Relaxed crystal structures

Nb3Be3Ga2 (Cmcm), relaxed in r2SCAN:
{"group": "Cmcm", "cell": {"a": 3.565, "b": 9.616, "c": 12.512}, "sites": [["Nb", "4c", 0, 0.1257, 0.25], ["Nb", "8f", 0, 0.4369, 0.1175], ["Be", "4c", 0, 0.8517, 0.25], ["Be", "8f", 0, 0.0964, 0.0371], ["Ga", "8f", 0, 0.2804, 0.597]]}

Nb3Ni3Ga2 (Cmcm), relaxed in r2SCAN:
{"group": "Cmcm", "cell": {"a": 3.484, "b": 9.766, "c": 13.599}, "sites": [["Nb", "4c", 0, 0.14, 0.25], ["Nb", "8f", 0, 0.451, 0.1193], ["Ni", "4c", 0, 0.8762, 0.25], ["Ni", "8f", 0, 0.1164, 0.0286], ["Ga", "8f", 0, 0.2708, 0.6117]]}
